Relaxed structures: Fm-3m CaF2(110) on Pa-3 SrN2O6(110)

4 cells of CaF2(110) on 1 of SrN2O6(110), with [1-10] along [001]; the film is strained by +0.1% and +0.1% in the plane and −0.1% along its normal. The learned potential PET-MAD placed the film on the substrate, for up to three pairs of terminations. DFT then relaxed up to 6 Å on each side of the interface, with the rest of the substrate held and the rest of the film rigid, and the same atoms of each slab alone.

The strained slab of Fm-3m CaF2(110) alone (40 Ca and 80 F atoms), relaxed in r2SCAN+rVV10:
120
Lattice="7.684 0 0 0 10.8668 0 0 0 30.72" pbc="T T F"
F 3.769 1.922 6.739
F 7.61 1.923 6.739
F 3.769 4.507 6.74
F 7.612 4.505 6.741
F 3.769 7.355 6.74
F 7.611 7.356 6.74
F 3.769 9.94 6.74
F 7.611 9.939 6.741
Ca 1.848 3.215 6.904
Ca 5.69 3.214 6.905
Ca 1.848 8.648 6.905
Ca 5.69 8.648 6.905
Ca 3.768 0.498 8.584
Ca 7.61 0.498 8.584
Ca 3.769 5.931 8.585
Ca 7.61 5.931 8.585
F 1.847 1.849 8.683
F 5.69 1.849 8.683
F 1.848 4.581 8.684
F 5.69 4.581 8.683
F 1.847 7.282 8.684
F 5.69 7.282 8.684
F 1.848 10.014 8.684
F 5.689 10.014 8.683
F 3.768 1.856 10.566
F 7.61 1.856 10.566
Ca 1.847 3.215 10.6
Ca 5.689 3.215 10.6
F 3.768 4.573 10.567
F 7.61 4.574 10.566
F 3.768 7.29 10.567
F 7.61 7.289 10.567
Ca 1.847 8.648 10.6
Ca 5.689 8.648 10.6
F 3.768 10.007 10.567
F 7.61 10.007 10.566
Ca 3.767 0.498 12.487
Ca 7.609 0.498 12.487
F 1.846 1.857 12.487
F 5.688 1.857 12.487
F 1.846 4.573 12.487
F 5.688 4.573 12.487
Ca 3.767 5.932 12.487
Ca 7.609 5.932 12.487
F 1.846 7.29 12.487
F 5.688 7.29 12.487
F 1.846 10.007 12.487
F 5.688 10.007 12.487
F 3.767 1.857 14.404
F 7.609 1.857 14.404
Ca 1.846 3.215 14.404
Ca 5.688 3.215 14.404
F 3.767 4.573 14.404
F 7.609 4.573 14.404
F 3.767 7.29 14.404
F 7.609 7.29 14.404
Ca 1.846 8.648 14.404
Ca 5.688 8.648 14.404
F 3.767 10.007 14.404
F 7.609 10.007 14.404
Ca 3.767 0.498 16.32
Ca 7.609 0.498 16.32
F 1.846 1.857 16.32
F 5.688 1.857 16.32
F 1.846 4.573 16.32
F 5.688 4.573 16.32
Ca 3.767 5.932 16.32
Ca 7.609 5.932 16.32
F 1.846 7.29 16.32
F 5.688 7.29 16.32
F 1.846 10.007 16.32
F 5.688 10.007 16.32
F 3.767 1.857 18.237
F 7.609 1.857 18.237
Ca 1.846 3.215 18.237
Ca 5.688 3.215 18.237
F 3.767 4.573 18.237
F 7.609 4.573 18.237
F 3.767 7.29 18.237
F 7.609 7.29 18.237
Ca 1.846 8.648 18.237
Ca 5.688 8.648 18.237
F 3.767 10.007 18.237
F 7.609 10.007 18.237
Ca 3.768 0.498 20.129
Ca 7.61 0.498 20.129
Ca 3.768 5.931 20.129
Ca 7.61 5.931 20.129
F 1.847 1.856 20.164
F 5.689 1.856 20.164
F 1.848 4.572 20.165
F 5.69 4.572 20.165
F 1.847 7.29 20.164
F 5.689 7.29 20.164
F 1.848 10.005 20.165
F 5.69 10.005 20.165
F 3.77 1.865 22.045
F 7.612 1.865 22.045
F 3.769 4.563 22.045
F 7.611 4.563 22.045
F 3.77 7.298 22.045
F 7.612 7.298 22.045
F 3.769 9.996 22.045
F 7.611 9.996 22.045
Ca 1.848 3.213 22.149
Ca 5.69 3.213 22.149
Ca 1.848 8.647 22.149
Ca 5.69 8.647 22.149
Ca 3.77 0.496 23.818
Ca 7.612 0.496 23.818
Ca 3.77 5.929 23.818
Ca 7.612 5.929 23.818
F 1.85 1.782 23.998
F 5.692 1.782 23.998
F 1.849 4.642 24.006
F 5.691 4.642 24.006
F 1.85 7.216 23.998
F 5.692 7.216 23.998
F 1.849 10.076 24.006
F 5.691 10.076 24.006
